Relaxed point defects in Sc7Ir8Cu15O30 (C2/m)

Each is one defect in a periodic cell, named by the atoms that it adds and removes. Nearby atoms may have rearranged, and its site needn't be the most stable one. Unless it was free, the lattice is the bulk crystal's, which may come from another functional.

One O vacancy (Cu30Ir16O59Sc14, charge +2), loosely relaxed in r2SCAN:
119
Lattice="0 9.4576 0 8.5267 4.7288 0.2219 2.9247 0 -18.0379" pbc="T T T"
Sc 2.936 9.459 -17.825
O 9.393 4.731 -17.394
O 9.457 7.966 -17.417
O 9.46 10.954 -17.42
Cu 6.282 3.065 -17.122
Cu 6.286 6.418 -17.123
Cu 6.146 9.453 -17.085
O 3.026 1.745 -16.653
O 3.022 7.717 -16.657
Ir 9.501 6.339 -16.087
Ir 9.499 12.583 -16.086
Sc 9.093 9.462 -16.006
O 7.462 3.116 -15.712
O 7.467 6.351 -15.711
O 7.149 9.455 -15.58
Cu 4.195 1.868 -15.254
Cu 4.2 7.593 -15.266
Cu 3.709 4.738 -14.777
O 9.537 4.733 -14.769
O 9.509 7.855 -14.693
O 9.509 11.066 -14.696
Sc 7.434 4.733 -14.316
Ir 7.448 7.879 -14.288
Ir 7.447 11.04 -14.293
O 5.39 4.725 -13.894
O 5.425 7.829 -13.919
O 5.426 11.085 -13.913
Cu 2.239 3.091 -13.574
Cu 2.234 6.373 -13.572
Cu 10.651 4.729 -13.296
O 7.542 3.125 -12.943
O 7.541 6.335 -12.935
O 7.506 9.462 -12.932
Ir 5.495 3.159 -12.53
Ir 5.491 6.295 -12.535
Sc 5.41 9.455 -12.475
O 3.457 3.114 -12.194
O 3.455 6.341 -12.197
O 3.335 9.453 -12.137
Cu 8.755 6.355 -11.572
Cu 8.806 9.474 -11.603
Cu 8.772 12.562 -11.595
O 5.607 4.731 -11.201
O 5.482 7.828 -11.142
O 5.483 11.078 -11.14
Ir 3.432 1.581 -10.781
Sc 3.547 4.728 -10.797
Ir 3.43 7.868 -10.782
O 9.918 6.309 -10.183
O 10.003 9.461 -10.201
O 9.915 12.608 -10.186
Cu 6.753 4.748 -9.784
Cu 6.629 7.77 -9.706
Cu 6.626 11.12 -9.703
O 3.525 9.453 -9.453
O 3.529 3.144 -9.414
O 3.534 6.309 -9.412
Sc 1.461 0 -9.009
Sc 9.968 7.881 -8.781
Sc 9.972 11.037 -8.781
O 7.926 4.735 -8.392
O 7.896 7.906 -8.401
O 7.901 11.015 -8.402
Cu 4.803 2.992 -8.115
Cu 4.807 6.469 -8.113
Cu 4.696 9.443 -8.039
O 1.546 1.573 -7.624
O 1.438 4.728 -7.612
O 1.546 7.887 -7.624
Ir 8.019 6.321 -7.054
Ir 8.019 12.604 -7.056
Sc 7.889 9.46 -6.953
O 5.971 3.072 -6.702
O 5.972 6.389 -6.695
O 5.83 9.456 -6.594
Cu 2.697 1.61 -6.214
Cu 2.618 4.711 -6.197
Cu 2.705 7.851 -6.222
O 8.106 4.733 -5.709
O 8.02 7.817 -5.62
O 8.019 11.108 -5.625
Sc 6.01 4.726 -5.394
Ir 5.984 7.884 -5.263
Ir 5.983 11.034 -5.269
O 3.927 4.722 -4.885
O 3.937 7.858 -4.872
O 3.937 11.053 -4.87
Cu 0.736 2.985 -4.504
Cu 0.762 9.464 -4.503
Cu 9.253 11.203 -4.277
O 6.024 3.158 -3.932
O 6.025 6.294 -3.933
O 6.098 9.463 -3.89
Ir 4.002 3.151 -3.516
Ir 4.001 6.297 -3.52
Sc 4.042 9.453 -3.499
O 1.958 3.077 -3.143
O 1.958 6.377 -3.147
O 1.933 9.457 -3.056
Cu 7.259 6.198 -2.593
Cu 7.4 9.463 -2.602
Cu 7.264 12.703 -2.597
O 4.205 4.728 -2.194
O 3.994 7.822 -2.082
O 3.994 11.084 -2.079
Sc 2.178 4.729 -1.85
Ir 1.962 1.575 -1.726
Ir 1.962 7.879 -1.728
O 8.425 6.131 -1.188
O 8.569 9.457 -1.179
O 8.425 12.784 -1.189
Cu 5.334 4.736 -0.776
Cu 5.198 7.828 -0.672
Cu 5.2 11.078 -0.674
O 2.066 3.186 -0.371
O 2.071 6.272 -0.372
O 2.028 9.455 -0.4
Sc 8.509 7.748 -0.061
Sc 8.514 11.168 -0.062

One O vacancy (Cu30Ir16O59Sc14, charge +1, atomic moments summing to 0.6 μB), loosely relaxed in r2SCAN:
119
Lattice="0 9.4576 0 8.5267 4.7288 0.2219 2.9247 0 -18.0379" pbc="T T T"
Sc 2.912 9.462 -17.882
O 9.373 4.733 -17.405
O 9.436 7.96 -17.415
O 9.441 10.962 -17.419
Cu 6.271 3.065 -17.104
Cu 6.28 6.421 -17.107
Cu 6.153 9.449 -17.07
O 3.02 1.669 -16.646
O 3.017 7.794 -16.647
Ir 9.486 6.33 -16.08
Ir 9.483 12.595 -16.082
Sc 9.213 9.465 -15.963
O 7.452 3.114 -15.7
O 7.458 6.355 -15.699
O 7.221 9.456 -15.601
Cu 4.184 7.633 -15.254
Cu 4.185 1.809 -15.249
Cu 3.787 4.723 -15.151
O 9.499 4.733 -14.758
O 9.494 7.832 -14.672
O 9.491 11.095 -14.672
Sc 7.364 4.733 -14.306
Ir 7.449 7.882 -14.282
Ir 7.447 11.039 -14.288
O 5.31 4.724 -13.922
O 5.416 7.84 -13.912
O 5.417 11.069 -13.908
Cu 2.267 3.102 -13.601
Cu 2.25 6.361 -13.589
Cu 10.641 4.728 -13.3
O 7.523 3.13 -12.938
O 7.521 6.33 -12.931
O 7.512 9.463 -12.923
Ir 5.476 3.162 -12.546
Ir 5.473 6.29 -12.549
Sc 5.415 9.455 -12.487
O 3.446 3.106 -12.195
O 3.444 6.345 -12.197
O 3.333 9.453 -12.133
Cu 8.737 6.331 -11.571
Cu 8.818 9.475 -11.605
Cu 8.755 12.575 -11.59
O 5.61 4.728 -11.208
O 5.481 7.823 -11.143
O 5.482 11.083 -11.14
Ir 3.432 1.583 -10.78
Sc 3.552 4.726 -10.829
Ir 3.432 7.865 -10.781
O 9.912 6.306 -10.185
O 10.009 9.46 -10.196
O 9.911 12.608 -10.187
Cu 6.764 4.743 -9.792
Cu 6.633 7.764 -9.71
Cu 6.634 11.125 -9.708
O 3.539 3.152 -9.415
O 3.544 6.299 -9.414
O 3.536 9.452 -9.448
Sc 1.461 6.308 -9.012
Sc 1.474 9.457 -9.022
Sc 9.982 7.879 -8.791
O 7.936 4.735 -8.393
O 7.905 7.904 -8.406
O 7.911 11.015 -8.406
Cu 4.813 3.002 -8.116
Cu 4.817 6.454 -8.113
Cu 4.706 9.439 -8.035
O 1.555 1.571 -7.628
O 1.443 4.727 -7.617
O 1.554 7.888 -7.628
Ir 8.028 6.321 -7.055
Ir 8.026 12.604 -7.058
Sc 7.899 9.459 -6.961
O 5.979 3.077 -6.699
O 5.981 6.383 -6.692
O 5.842 9.456 -6.592
Cu 2.711 1.604 -6.219
Cu 2.619 4.712 -6.199
Cu 2.718 7.861 -6.227
O 8.107 4.733 -5.709
O 8.027 7.819 -5.623
O 8.026 11.105 -5.629
Sc 6.011 4.727 -5.377
Ir 5.991 7.883 -5.262
Ir 5.99 11.035 -5.267
O 3.927 4.723 -4.889
O 3.946 7.868 -4.873
O 3.946 11.047 -4.871
Cu 0.738 2.988 -4.501
Cu 0.752 9.462 -4.494
Cu 9.254 11.201 -4.277
O 6.029 3.158 -3.927
O 6.028 6.298 -3.928
O 6.095 9.463 -3.888
Ir 4.001 3.151 -3.518
Ir 3.999 6.301 -3.523
Sc 4.032 9.456 -3.48
O 1.959 3.08 -3.142
O 1.958 6.374 -3.147
O 1.922 9.457 -3.053
Cu 7.252 6.235 -2.574
Cu 7.392 9.463 -2.584
Cu 7.264 12.677 -2.581
O 4.179 4.73 -2.2
O 3.995 7.824 -2.088
O 3.994 11.085 -2.083
Sc 2.149 4.73 -1.836
Ir 1.959 1.579 -1.719
Ir 1.96 7.876 -1.722
O 8.418 6.208 -1.167
O 8.564 9.461 -1.158
O 8.422 12.713 -1.168
Cu 5.314 4.74 -0.785
Cu 5.194 7.828 -0.675
Cu 5.196 11.082 -0.675
O 2.079 3.186 -0.374
O 2.086 6.274 -0.373
O 2.028 9.455 -0.392
Sc 8.525 7.797 0.064
Sc 8.531 11.127 0.062

One Cu vacancy (Cu29Ir16O60Sc14, charge -1), loosely relaxed in r2SCAN:
119
Lattice="0 9.4576 0 8.5267 4.7288 0.2219 2.9247 0 -18.0379" pbc="T T T"
Sc 2.926 3.176 -17.98
Sc 2.934 6.278 -17.979
O 9.378 4.733 -17.418
O 9.357 7.887 -17.432
O 9.364 11.03 -17.432
Cu 6.316 3.001 -17.154
Cu 6.318 6.471 -17.152
Cu 6.147 9.443 -17.025
O 2.858 4.727 -16.695
O 3.012 1.555 -16.645
O 3.017 7.899 -16.644
Ir 9.479 6.312 -16.072
Ir 9.481 12.609 -16.074
Sc 9.428 9.458 -15.984
O 7.447 3.088 -15.716
O 7.446 6.378 -15.709
O 7.327 9.457 -15.622
Cu 4.148 1.447 -15.223
Cu 4.166 7.998 -15.231
O 9.516 4.73 -14.728
O 9.478 7.807 -14.642
O 9.477 11.113 -14.646
Sc 7.33 4.729 -14.374
Ir 7.445 7.888 -14.285
Ir 7.441 11.033 -14.291
O 5.364 4.723 -13.876
O 5.403 7.879 -13.886
O 5.398 11.032 -13.888
Cu 10.717 4.728 -13.316
Cu 10.664 7.641 -13.263
Cu 10.659 11.267 -13.262
O 7.479 3.149 -12.941
O 7.479 6.309 -12.943
O 7.533 9.465 -12.911
Ir 5.446 3.156 -12.546
Ir 5.447 6.293 -12.549
Sc 5.462 9.456 -12.484
O 3.399 3.059 -12.168
O 3.4 6.387 -12.173
O 3.348 9.453 -12.078
Cu 8.716 6.321 -11.602
Cu 8.849 9.47 -11.618
Cu 8.724 12.583 -11.607
O 5.618 4.728 -11.21
O 5.439 7.84 -11.109
O 5.44 11.065 -11.104
Sc 3.563 4.725 -10.893
Ir 3.412 1.579 -10.737
Ir 3.413 7.867 -10.74
O 9.869 6.305 -10.19
O 10.021 9.457 -10.2
O 9.87 12.605 -10.189
Cu 6.765 4.74 -9.795
Cu 6.615 7.774 -9.701
Cu 6.617 11.118 -9.699
O 3.552 3.187 -9.404
O 3.558 6.265 -9.404
O 3.534 9.451 -9.401
Sc 1.479 3.147 -9.035
Sc 1.484 6.306 -9.034
Sc 1.477 9.455 -9.043
O 7.941 4.733 -8.399
O 7.917 7.905 -8.423
O 7.922 11.01 -8.422
Cu 4.833 3.06 -8.11
Cu 4.836 6.418 -8.109
Cu 4.715 9.439 -8.018
O 1.572 1.572 -7.641
O 1.447 4.725 -7.629
O 1.572 7.884 -7.641
Ir 8.04 6.321 -7.069
Ir 8.04 12.601 -7.072
Sc 7.916 9.457 -6.983
O 6.001 3.102 -6.692
O 6.002 6.365 -6.688
O 5.861 9.456 -6.599
Cu 2.733 1.594 -6.234
Cu 2.609 4.719 -6.208
Cu 2.743 7.876 -6.242
O 8.09 4.731 -5.732
O 8.043 7.821 -5.64
O 8.041 11.099 -5.646
Sc 5.992 4.731 -5.325
Ir 6.006 7.888 -5.268
Ir 6.003 11.033 -5.274
O 3.918 4.724 -4.911
O 3.968 7.882 -4.883
O 3.966 11.036 -4.882
Cu 0.749 2.991 -4.517
Cu 0.738 6.463 -4.513
Cu 9.252 4.729 -4.297
O 6.052 3.144 -3.921
O 6.051 6.315 -3.919
O 6.075 9.465 -3.899
Ir 4.008 3.153 -3.533
Ir 4.006 6.302 -3.539
Sc 3.987 9.459 -3.449
O 1.975 3.09 -3.164
O 1.973 6.361 -3.169
O 1.896 9.455 -3.092
Cu 7.279 6.323 -2.561
Cu 7.385 9.47 -2.595
Cu 7.288 12.58 -2.57
O 4.142 4.731 -2.21
O 4.014 7.815 -2.12
O 4.016 11.097 -2.113
Sc 2.079 4.728 -1.809
Ir 1.968 1.584 -1.741
Ir 1.967 7.866 -1.743
O 8.445 6.314 -1.162
O 8.565 9.459 -1.19
O 8.445 12.598 -1.163
Cu 5.284 4.747 -0.78
Cu 5.17 7.743 -0.695
Cu 5.172 11.172 -0.69
O 2.087 3.16 -0.385
O 2.094 6.295 -0.387
O 2.059 9.453 -0.406
Sc 8.512 4.727 0.216

One Sc vacancy (Cu30Ir16O60Sc13, charge -3), loosely relaxed in r2SCAN:
119
Lattice="0 9.4576 0 8.5267 4.7288 0.2219 2.9247 0 -18.0379" pbc="T T T"
Sc 11.387 4.73 -17.773
Sc 11.393 7.879 -17.778
Sc 11.396 11.039 -17.777
O 9.327 4.734 -17.436
O 9.319 7.936 -17.429
O 9.324 10.983 -17.428
Cu 6.264 3.064 -17.122
Cu 6.266 6.422 -17.122
Cu 6.075 9.458 -17.027
O 3.004 1.578 -16.644
O 2.841 4.728 -16.632
O 3.005 7.882 -16.642
Ir 9.456 6.32 -16.094
Ir 9.456 12.604 -16.096
Sc 9.3 9.46 -15.909
O 7.435 3.134 -15.709
O 7.435 6.337 -15.707
O 7.244 9.46 -15.634
Cu 4.151 1.58 -15.218
Cu 3.934 4.708 -15.156
Cu 4.154 7.889 -15.217
O 9.471 4.732 -14.782
O 9.506 11.136 -14.651
O 9.505 7.788 -14.647
Ir 7.44 7.885 -14.298
Ir 7.44 11.04 -14.301
Sc 7.319 4.734 -14.239
O 5.264 4.72 -13.909
O 5.423 7.903 -13.899
O 5.422 11.018 -13.901
Cu 2.269 2.893 -13.546
Cu 2.268 6.563 -13.547
Cu 10.677 4.727 -13.37
O 7.477 9.463 -12.966
O 7.53 3.128 -12.938
O 7.531 6.337 -12.938
Ir 5.448 3.166 -12.527
Ir 5.45 6.286 -12.535
Sc 5.378 9.463 -12.427
O 3.462 2.998 -12.191
O 3.466 6.445 -12.198
O 3.331 9.45 -12.186
Cu 8.772 6.303 -11.603
Cu 8.698 9.463 -11.599
Cu 8.776 12.608 -11.604
O 5.594 4.729 -11.252
O 5.53 7.8 -11.124
O 5.534 11.111 -11.112
Ir 3.483 1.55 -10.775
Ir 3.479 7.891 -10.779
O 9.959 6.254 -10.226
O 9.767 9.456 -10.167
O 9.958 12.647 -10.223
Cu 6.777 4.731 -9.87
Cu 6.716 7.709 -9.724
Cu 6.721 11.198 -9.714
O 3.581 9.447 -9.364
O 3.613 2.969 -9.34
O 3.623 6.472 -9.343
Sc 1.638 3.193 -9.194
Sc 1.646 6.256 -9.187
Sc 1.524 9.452 -9.024
O 7.95 4.729 -8.408
O 7.994 7.849 -8.419
O 8.002 11.064 -8.414
Cu 4.853 2.88 -8.071
Cu 4.852 6.584 -8.064
Cu 4.753 9.436 -7.964
O 1.536 1.601 -7.663
O 1.549 4.721 -7.662
O 1.541 7.85 -7.661
Ir 8.045 6.311 -7.056
Sc 8.036 9.455 -7.101
Ir 8.046 12.605 -7.056
O 5.998 3.07 -6.661
O 5.997 6.387 -6.654
O 5.962 9.451 -6.571
Cu 2.731 1.658 -6.287
Cu 2.748 7.797 -6.296
Cu 2.683 4.715 -6.226
O 8.127 4.731 -5.681
O 8.037 11.065 -5.65
O 8.036 7.85 -5.648
Sc 6.06 4.724 -5.386
Ir 6.012 11.028 -5.253
Ir 6.012 7.882 -5.245
O 3.954 4.721 -4.884
O 3.948 7.852 -4.898
O 3.946 11.055 -4.9
Cu 0.764 9.464 -4.49
Cu 9.253 7.735 -4.296
Cu 9.245 11.18 -4.289
O 6.013 3.161 -3.911
O 6.012 6.287 -3.908
O 6.089 9.46 -3.865
Ir 3.982 3.147 -3.525
Ir 3.981 6.299 -3.529
Sc 4.019 9.454 -3.532
O 1.938 6.36 -3.15
O 1.939 3.093 -3.148
O 1.914 9.457 -3.056
Cu 7.389 9.457 -2.578
Cu 7.236 12.602 -2.551
Cu 7.225 6.307 -2.539
O 4.099 4.726 -2.199
O 3.96 7.841 -2.119
O 3.961 11.062 -2.114
Sc 2.05 4.729 -1.801
Ir 1.929 1.588 -1.725
Ir 1.928 7.865 -1.727
O 8.394 6.306 -1.141
O 8.529 9.459 -1.15
O 8.394 12.611 -1.142
Cu 5.236 4.741 -0.783
Cu 5.114 7.799 -0.686
Cu 5.116 11.104 -0.683
O 2.036 3.177 -0.365
O 2.039 6.282 -0.365
O 1.998 9.455 -0.402

One Sc vacancy (Cu30Ir16O60Sc13, charge -2, atomic moments summing to 1 μB), loosely relaxed in r2SCAN:
119
Lattice="0 9.4576 0 8.5267 4.7288 0.2219 2.9247 0 -18.0379" pbc="T T T"
Sc 11.413 4.733 -17.789
Sc 11.409 7.881 -17.791
Sc 11.412 11.041 -17.792
O 9.35 4.735 -17.422
O 9.33 7.93 -17.428
O 9.336 10.992 -17.428
Cu 6.267 3.059 -17.125
Cu 6.269 6.426 -17.125
Cu 6.099 9.46 -17.011
O 3.008 1.58 -16.64
O 2.854 4.731 -16.628
O 3.007 7.884 -16.641
Ir 9.465 6.325 -16.088
Ir 9.463 12.6 -16.088
Sc 9.315 9.462 -15.938
O 7.435 3.119 -15.708
O 7.437 6.349 -15.709
O 7.259 9.46 -15.605
Cu 4.158 1.599 -15.218
Cu 3.963 4.718 -15.163
Cu 4.162 7.878 -15.224
O 9.485 4.733 -14.776
O 9.492 7.806 -14.642
O 9.492 11.118 -14.644
Sc 7.362 4.735 -14.298
Ir 7.434 7.878 -14.282
Ir 7.433 11.044 -14.283
O 5.293 4.725 -13.905
O 5.41 7.889 -13.882
O 5.409 11.038 -13.877
Cu 2.252 2.947 -13.541
Cu 2.248 6.522 -13.538
Cu 10.671 4.726 -13.363
O 7.504 3.155 -12.933
O 7.515 6.306 -12.935
O 7.477 9.46 -12.949
Ir 5.437 3.173 -12.512
Ir 5.439 6.292 -12.527
Sc 5.39 9.456 -12.426
O 3.486 2.942 -12.21
O 3.478 6.485 -12.206
O 3.336 9.455 -12.2
Cu 8.77 6.287 -11.605
Cu 8.712 9.448 -11.596
Cu 8.77 12.607 -11.607
O 5.638 4.735 -11.305
O 5.52 7.803 -11.116
O 5.521 11.11 -11.111
Ir 3.47 1.538 -10.775
Ir 3.467 7.909 -10.778
O 9.952 6.239 -10.222
O 9.806 9.446 -10.184
O 9.949 12.653 -10.221
Cu 6.704 4.75 -9.828
Cu 6.706 7.712 -9.716
Cu 6.712 11.178 -9.715
O 3.618 6.491 -9.354
O 3.537 9.455 -9.358
O 3.606 2.949 -9.349
Sc 1.622 3.188 -9.181
Sc 1.635 6.25 -9.184
Sc 1.471 9.446 -8.982
O 7.905 4.731 -8.408
O 7.988 7.852 -8.42
O 7.998 11.055 -8.422
Cu 4.856 2.876 -8.083
Cu 4.852 6.584 -8.071
Cu 4.73 9.435 -7.966
O 1.533 1.605 -7.655
O 1.544 4.718 -7.67
O 1.537 7.835 -7.658
Ir 8.036 6.31 -7.054
Sc 8.026 9.455 -7.082
Ir 8.038 12.603 -7.061
O 5.994 3.077 -6.669
O 5.993 6.38 -6.658
O 5.949 9.451 -6.584
Cu 2.728 1.658 -6.279
Cu 2.743 7.793 -6.292
Cu 2.676 4.709 -6.229
O 8.114 4.726 -5.686
O 8.036 7.843 -5.65
O 8.038 11.072 -5.657
Sc 6.043 4.725 -5.371
Ir 6.008 7.884 -5.251
Ir 6.009 11.029 -5.261
O 3.944 4.72 -4.885
O 3.947 7.854 -4.899
O 3.948 11.055 -4.898
Cu 0.754 9.463 -4.487
Cu 9.258 7.726 -4.301
Cu 9.249 11.191 -4.296
O 6.016 3.154 -3.913
O 6.014 6.294 -3.91
O 6.086 9.462 -3.876
Ir 3.986 3.147 -3.523
Ir 3.983 6.3 -3.528
Sc 4.014 9.453 -3.525
O 1.941 3.085 -3.151
O 1.939 6.368 -3.154
O 1.911 9.458 -3.055
Cu 7.386 9.46 -2.584
Cu 7.245 12.595 -2.559
Cu 7.235 6.316 -2.548
O 4.115 4.728 -2.194
O 3.967 7.839 -2.117
O 3.97 11.066 -2.111
Sc 2.062 4.73 -1.819
Ir 1.937 1.587 -1.722
Ir 1.936 7.867 -1.726
O 8.534 9.46 -1.156
O 8.4 6.307 -1.145
O 8.4 12.614 -1.147
Cu 5.259 4.747 -0.778
Cu 5.121 7.791 -0.685
Cu 5.127 11.12 -0.683
O 2.046 3.181 -0.37
O 2.049 6.279 -0.37
O 2.024 9.455 -0.391

One Ir vacancy (Cu30Ir15O60Sc14, charge -3), loosely relaxed in r2SCAN:
119
Lattice="0 9.4576 0 8.5267 4.7288 0.2219 2.9247 0 -18.0379" pbc="T T T"
Sc 11.374 7.897 -17.771
Sc 11.381 11.063 -17.771
Sc 11.362 4.751 -17.736
O 9.305 4.745 -17.437
O 9.31 7.942 -17.429
O 9.311 11.013 -17.432
Cu 6.256 3.057 -17.129
Cu 6.235 6.398 -17.058
Cu 6.042 9.426 -17.022
O 2.827 4.751 -16.655
O 3.019 1.611 -16.649
O 3.014 7.9 -16.629
Ir 9.463 6.322 -16.091
Ir 9.462 12.623 -16.09
Sc 9.28 9.482 -15.912
O 7.44 3.103 -15.729
O 7.46 6.317 -15.689
O 7.239 9.425 -15.659
Cu 4.253 1.487 -15.313
Cu 4.062 4.937 -15.308
Cu 4.206 7.852 -15.233
O 9.509 4.749 -14.766
O 9.486 7.799 -14.664
O 9.524 11.152 -14.666
Ir 7.433 7.874 -14.304
Ir 7.452 11.017 -14.315
Sc 7.286 4.624 -14.195
O 5.329 4.894 -14.048
O 5.457 10.912 -13.997
O 5.418 7.867 -13.868
Cu 2.229 6.54 -13.534
Cu 10.666 4.71 -13.29
Cu 10.594 7.623 -13.218
O 7.645 3.074 -13
O 7.499 6.332 -12.948
O 7.548 9.45 -12.943
Ir 5.472 6.286 -12.542
Sc 5.457 9.609 -12.484
O 3.44 6.361 -12.174
O 3.282 2.994 -12.132
O 3.344 9.43 -12.078
Cu 8.885 9.436 -11.66
Cu 8.857 12.515 -11.694
Cu 8.715 6.393 -11.602
O 5.699 4.79 -11.162
O 5.484 7.806 -11.128
Sc 3.738 4.596 -11.011
O 5.438 10.911 -10.959
Ir 3.438 1.546 -10.727
Ir 3.463 7.842 -10.745
O 9.869 6.317 -10.209
O 10.054 9.455 -10.225
O 9.912 12.605 -10.214
Cu 6.788 4.89 -9.75
Cu 6.652 7.754 -9.709
Cu 6.596 10.98 -9.599
O 3.605 3.155 -9.405
O 3.609 6.226 -9.43
O 3.605 9.401 -9.378
Sc 1.544 3.158 -9.11
Sc 1.571 6.292 -9.114
Sc 1.552 9.464 -9.114
O 8.008 4.756 -8.38
O 7.968 7.896 -8.422
O 7.992 11.028 -8.409
Cu 4.877 3.03 -8.114
Cu 4.881 6.391 -8.133
Cu 4.836 9.405 -8.04
O 1.587 1.577 -7.666
O 1.575 7.886 -7.677
O 1.505 4.72 -7.643
Ir 8.074 6.333 -7.053
Ir 8.063 12.613 -7.067
Sc 7.99 9.457 -7.035
O 6.016 3.097 -6.677
O 6.022 6.38 -6.68
O 5.934 9.451 -6.572
Cu 2.746 1.607 -6.266
Cu 2.751 7.871 -6.288
Cu 2.668 4.706 -6.228
O 8.122 4.743 -5.707
O 8.036 11.088 -5.653
O 8.038 7.852 -5.62
Sc 6.038 4.74 -5.363
Ir 6.005 7.883 -5.253
Ir 6.006 11.039 -5.266
O 3.947 4.727 -4.9
O 3.95 7.877 -4.898
O 3.956 11.04 -4.886
Cu 0.755 0.017 -4.506
Cu 9.251 7.736 -4.262
Cu 9.248 11.193 -4.296
O 6.022 3.161 -3.922
O 6.016 6.298 -3.908
O 6.062 9.466 -3.885
Ir 3.983 3.152 -3.531
Ir 3.976 6.308 -3.537
Sc 3.988 9.452 -3.48
O 1.939 6.359 -3.161
O 1.95 3.113 -3.136
O 1.893 9.459 -3.066
Cu 7.358 9.485 -2.584
Cu 7.239 12.599 -2.554
Cu 7.227 6.322 -2.535
O 4.084 4.735 -2.213
O 3.956 7.827 -2.114
O 3.963 11.083 -2.118
Sc 2.036 4.753 -1.773
Ir 1.923 1.594 -1.726
Ir 1.917 7.866 -1.73
O 8.513 9.483 -1.166
O 8.395 6.315 -1.141
O 8.39 12.637 -1.143
Cu 5.205 4.747 -0.776
Cu 5.106 7.783 -0.677
Cu 5.115 11.156 -0.689
O 2.024 3.182 -0.375
O 2.033 6.299 -0.351
O 1.973 9.453 -0.413

One Ir vacancy (Cu30Ir15O60Sc14, charge -2, atomic moments summing to 1 μB), loosely relaxed in r2SCAN:
119
Lattice="0 9.4576 0 8.5267 4.7288 0.2219 2.9247 0 -18.0379" pbc="T T T"
Sc 11.384 4.753 -17.756
Sc 11.391 7.9 -17.787
Sc 11.401 11.063 -17.782
O 9.326 4.747 -17.429
O 9.321 7.94 -17.431
O 9.326 11.019 -17.435
Cu 6.257 3.049 -17.136
Cu 6.264 6.414 -17.075
Cu 6.049 9.428 -17.007
O 3.016 1.612 -16.657
O 2.848 4.75 -16.639
O 3.014 7.903 -16.627
Ir 9.47 6.33 -16.091
Ir 9.468 12.619 -16.089
Sc 9.293 9.485 -15.941
O 7.437 3.094 -15.734
O 7.462 6.329 -15.684
O 7.247 9.439 -15.639
Cu 4.245 1.502 -15.318
Cu 4.047 4.908 -15.255
Cu 4.184 7.894 -15.215
O 9.521 4.752 -14.764
O 9.472 7.817 -14.666
O 9.513 11.14 -14.662
Ir 7.431 7.881 -14.293
Ir 7.445 11.028 -14.301
Sc 7.36 4.611 -14.233
O 5.37 4.964 -14.041
O 5.447 10.94 -13.998
O 5.411 7.846 -13.846
Cu 2.231 6.509 -13.545
Cu 10.678 4.712 -13.296
Cu 10.601 7.651 -13.236
O 7.647 3.095 -12.987
O 7.496 6.319 -12.948
O 7.541 9.456 -12.929
Ir 5.472 6.274 -12.554
Sc 5.454 9.647 -12.485
O 3.445 6.332 -12.184
O 3.28 3.004 -12.138
O 3.347 9.427 -12.087
Cu 8.862 12.513 -11.681
Cu 8.712 6.388 -11.597
Cu 8.865 9.431 -11.633
O 5.641 4.881 -11.161
O 5.488 7.79 -11.175
Sc 3.653 4.574 -10.968
O 5.436 10.928 -10.959
Ir 3.462 7.832 -10.762
Ir 3.433 1.545 -10.734
O 9.869 6.311 -10.204
O 10.043 9.447 -10.207
O 9.924 12.593 -10.206
Cu 6.791 4.883 -9.783
Cu 6.659 7.764 -9.749
Cu 6.591 10.977 -9.596
O 3.584 3.141 -9.394
O 3.603 6.228 -9.431
O 3.594 9.394 -9.397
Sc 1.513 3.143 -9.074
Sc 1.557 6.288 -9.08
Sc 1.538 9.457 -9.096
O 7.989 4.745 -8.397
O 7.942 7.9 -8.43
O 7.983 11.018 -8.407
Cu 4.863 3.021 -8.107
Cu 4.869 6.402 -8.132
Cu 4.815 9.399 -8.044
O 1.584 1.563 -7.656
O 1.572 7.883 -7.668
O 1.49 4.711 -7.633
Ir 8.063 6.328 -7.065
Ir 8.054 12.608 -7.068
Sc 7.967 9.453 -7.016
O 6.011 3.096 -6.68
O 6.018 6.374 -6.691
O 5.913 9.448 -6.58
Cu 2.741 7.872 -6.273
Cu 2.738 1.599 -6.248
Cu 2.664 4.703 -6.225
O 8.12 4.743 -5.72
O 8.036 11.091 -5.654
O 8.04 7.832 -5.627
Sc 6.033 4.735 -5.355
Ir 6.004 7.878 -5.26
Ir 6.004 11.035 -5.268
O 3.946 4.728 -4.9
O 3.953 7.876 -4.895
O 3.958 11.04 -4.88
Cu 0.753 0.013 -4.511
Cu 0.73 2.995 -4.491
Cu 9.249 11.196 -4.297
O 6.027 3.154 -3.924
O 6.02 6.299 -3.913
O 6.067 9.459 -3.89
Ir 3.989 3.153 -3.529
Ir 3.982 6.308 -3.536
Sc 3.99 9.451 -3.476
O 1.944 6.365 -3.165
O 1.953 3.107 -3.139
O 1.893 9.454 -3.067
Cu 7.366 9.482 -2.586
Cu 7.249 12.593 -2.56
Cu 7.236 6.319 -2.546
O 4.101 4.736 -2.209
O 3.964 7.825 -2.112
O 3.969 11.084 -2.116
Sc 2.05 4.755 -1.791
Ir 1.931 1.591 -1.729
Ir 1.926 7.865 -1.729
O 8.524 9.487 -1.165
O 8.401 6.316 -1.148
O 8.398 12.634 -1.146
Cu 5.227 4.752 -0.773
Cu 5.116 7.781 -0.679
Cu 5.122 11.155 -0.689
O 2.033 3.184 -0.383
O 1.993 9.451 -0.408
O 2.05 6.296 -0.349
